Relaxed structures: I4/mcm CuAl2(110) on P-6m2 WC(11-20)

2 cells of CuAl2(110) on 3 of WC(11-20), with [1-1-1] along [1-100]; the film is strained by +3.8% and +1.5% in the plane and −2.1% along its normal. The learned potential PET-MAD placed the film on the substrate, for up to three pairs of terminations. DFT then relaxed up to 6 Å on each side of the interface, with the rest of the substrate held and the rest of the film rigid, and the same atoms of each slab alone.

The interface (24 Al, 24 C, 12 Cu and 24 W atoms), relaxed in r2SCAN+rVV10:
84
Lattice="0 5.0315 0 -8.4986 0 0 0 0 35.84" pbc="T T F"
C -7.081 0.961 6.728
C -4.248 0.961 6.728
C -1.415 0.961 6.728
W -5.666 2.423 6.695
W -2.833 2.423 6.695
W 0 2.423 6.695
W -5.665 0.006 7.992
W -2.832 0.006 7.992
W 0.001 0.006 7.992
C -7.083 3.365 8.024
C -4.25 3.365 8.024
C -1.417 3.365 8.024
C -7.084 0.836 9.493
C -4.251 0.836 9.493
C -1.418 0.836 9.493
W -5.666 2.526 9.493
W -2.833 2.526 9.493
W 0 2.526 9.493
W -8.498 0 10.938
W -5.665 0 10.938
W -2.832 0 10.938
C -7.084 3.351 10.942
C -4.252 3.351 10.942
C -1.419 3.351 10.942
C -7.085 0.841 12.385
C -4.246 0.839 12.385
C -1.416 0.842 12.386
W -5.666 2.515 12.394
W -2.832 2.517 12.397
W -0.001 2.517 12.397
W -5.665 0 13.82
W -2.83 0.007 13.834
W -0.002 0.01 13.837
C -7.081 3.354 13.842
C -4.249 3.351 13.842
C -1.417 3.359 13.854
C -4.239 0.844 15.291
C -1.416 0.846 15.311
C -7.086 0.856 15.293
W -8.497 2.523 15.31
W -5.665 2.531 15.328
W -2.831 2.511 15.31
C -7.123 3.458 16.645
W -5.663 4.965 16.623
W -8.486 0.008 16.715
C -4.213 3.429 16.654
W -2.834 5.012 16.722
C -1.41 3.39 16.77
Al -2.851 2.564 18.097
Al -0.001 2.715 18.159
Al -4.289 0.267 18.841
Al -7.002 0.637 18.797
Al -1.428 0.319 19.238
Al -5.763 2.867 20.096
Cu -1.473 2.816 20.378
Cu -7.939 4.125 20.512
Cu -3.599 1.748 20.594
Cu -5.718 0.298 20.791
Al -8.007 1.56 21.316
Al -3.439 4.206 21.308
Al -2.125 1.576 22.633
Al -0.852 4.153 22.619
Al -5.051 1.669 22.718
Al -6.469 4.038 22.719
Al -7.875 1.623 24.058
Al -3.626 4.138 24.058
Cu -5.749 0.367 24.777
Cu -3.625 1.625 24.765
Cu -1.5 2.883 24.777
Cu -7.874 4.14 24.765
Al -1.502 0.366 25.47
Al -5.751 2.882 25.47
Al -4.29 0.338 26.809
Al -7.214 0.392 26.809
Al -2.965 2.908 26.809
Al -0.041 2.854 26.809
Al -1.501 0.366 28.23
Al -5.75 2.882 28.23
Cu -5.75 0.368 28.874
Cu -3.625 1.623 28.892
Cu -1.5 2.884 28.874
Cu -7.874 4.139 28.892
Al -7.877 1.625 29.252
Al -3.627 4.14 29.252

The strained slab of I4/mcm CuAl2(110) alone (24 Al and 12 Cu atoms), relaxed in r2SCAN+rVV10:
36
Lattice="0 5.0315 0 -8.4986 0 0 0 0 24" pbc="T T F"
Al -4.262 0.274 6.586
Al -7.253 0.355 6.587
Al -0.013 2.789 6.586
Al -3.003 2.871 6.587
Al -1.508 0.314 7.9
Al -5.757 2.83 7.9
Cu -5.757 0.314 8.672
Cu -3.633 1.572 8.707
Cu -1.508 2.83 8.672
Cu -7.882 4.088 8.707
Al -7.882 1.572 9.33
Al -3.633 4.088 9.33
Al -2.158 1.501 10.773
Al -5.107 1.643 10.773
Al -6.407 4.016 10.773
Al -0.858 4.159 10.773
Al -7.883 1.569 12.138
Al -3.633 4.085 12.138
Cu -3.632 1.571 12.845
Cu -7.881 4.087 12.845
Cu -5.757 0.314 12.857
Cu -1.508 2.829 12.857
Al -1.509 0.313 13.551
Al -5.758 2.829 13.551
Al -7.221 0.339 14.889
Al -4.298 0.285 14.889
Al -0.049 2.8 14.889
Al -2.972 2.855 14.889
Al -1.508 0.313 16.311
Al -5.758 2.829 16.311
Cu -5.757 0.315 16.954
Cu -3.632 1.57 16.973
Cu -1.508 2.83 16.954
Cu -7.882 4.085 16.973
Al -7.884 1.571 17.333
Al -3.635 4.087 17.333

The interface (24 Al, 24 C, 12 Cu and 24 W atoms), relaxed in r2SCAN+rVV10:
84
Lattice="0 5.0315 0 -8.4986 0 0 0 0 35.84" pbc="T T F"
C -7.081 0.961 6.692
C -4.248 0.961 6.692
C -1.415 0.961 6.692
W -5.666 2.423 6.659
W -2.833 2.423 6.659
W 0 2.423 6.659
W -5.665 0.006 7.956
W -2.832 0.006 7.956
W 0.001 0.006 7.956
C -7.083 3.365 7.987
C -4.25 3.365 7.987
C -1.417 3.365 7.987
C -7.084 0.836 9.457
C -4.251 0.836 9.457
C -1.418 0.836 9.457
W -5.666 2.526 9.457
W -2.833 2.526 9.457
W 0 2.526 9.457
W -8.498 0 10.901
W -5.665 0 10.901
W -2.832 0 10.901
C -7.084 3.351 10.906
C -4.252 3.351 10.906
C -1.419 3.351 10.906
C -7.082 0.844 12.349
C -4.25 0.845 12.347
C -1.416 0.844 12.348
W -5.667 2.519 12.361
W -2.833 2.519 12.36
W 0 2.518 12.356
W -8.498 0.013 13.801
W -5.667 0.013 13.796
W -2.831 0.013 13.793
C -7.088 3.361 13.806
C -4.25 3.361 13.812
C -1.41 3.361 13.803
C -4.255 0.865 15.249
C -7.098 0.853 15.271
C -1.395 0.851 15.267
W -5.673 2.532 15.281
W -2.824 2.532 15.278
W 0.001 2.538 15.27
C -7.089 3.491 16.579
C -4.25 3.473 16.598
C -1.415 3.491 16.565
W -2.862 5.025 16.631
W -5.635 5.027 16.651
W -0.003 5.027 16.724
Al -6.557 2.256 18.081
Al -1.948 2.267 18.073
Cu -4.234 3.52 18.653
Al -4.233 1.009 19.016
Cu -1.994 4.803 19.021
Cu -8.493 1.122 19.075
Cu -6.478 4.776 19.064
Al -0.025 3.523 19.8
Al -5.618 3.349 20.827
Al -2.808 3.477 20.897
Al -7.088 0.928 21.09
Al -1.511 1.112 21.058
Al -4.241 1.035 22.171
Al -0.064 3.511 22.454
Cu -6.378 2.275 23.028
Cu -4.29 3.558 22.982
Cu -0.033 0.983 23.098
Cu -2.196 4.806 23.093
Al -2.158 2.272 23.8
Al -6.407 4.787 23.8
Al -4.933 2.221 25.134
Al -7.884 2.329 25.133
Al -0.684 4.737 25.134
Al -3.635 4.844 25.133
Al -2.161 2.274 26.518
Al -6.411 4.789 26.518
Cu -0.035 1.015 27.199
Cu -6.412 2.276 27.189
Cu -4.285 3.531 27.199
Cu -2.163 4.792 27.189
Al -4.288 1.016 27.905
Al -0.039 3.532 27.905
Al -7.07 0.966 29.271
Al -1.496 1.061 29.272
Al -2.82 3.482 29.271
Al -5.746 3.577 29.272

The strained slab of I4/mcm CuAl2(110) alone (24 Al and 12 Cu atoms), relaxed in r2SCAN+rVV10:
36
Lattice="0 5.0315 0 -8.4986 0 0 0 0 24" pbc="T T F"
Al -6.408 2.422 6.485
Al -2.158 2.421 6.525
Cu -0.032 1.229 6.945
Cu -4.284 3.613 6.944
Cu -6.408 4.937 6.939
Cu -2.158 4.937 6.956
Al -4.289 1.084 7.575
Al -0.027 3.759 7.576
Al -7.076 1.174 9.016
Al -1.494 1.196 9.027
Al -2.822 3.648 9.027
Al -5.738 3.669 9.016
Al -4.283 1.171 10.394
Al -0.033 3.673 10.395
Cu -0.032 1.161 11.104
Cu -6.407 2.422 11.134
Cu -4.284 3.683 11.104
Cu -2.158 4.938 11.129
Al -2.158 2.421 11.865
Al -6.407 4.937 11.865
Al -4.933 2.371 13.199
Al -7.884 2.478 13.198
Al -0.683 4.887 13.199
Al -3.635 4.994 13.198
Al -2.161 2.423 14.583
Al -6.41 4.939 14.583
Cu -0.035 1.164 15.263
Cu -6.412 2.426 15.254
Cu -4.285 3.68 15.263
Cu -2.163 4.942 15.254
Al -4.288 1.166 15.97
Al -0.038 3.681 15.97
Al -7.069 1.116 17.336
Al -1.496 1.211 17.337
Al -2.82 3.631 17.336
Al -5.745 3.726 17.337
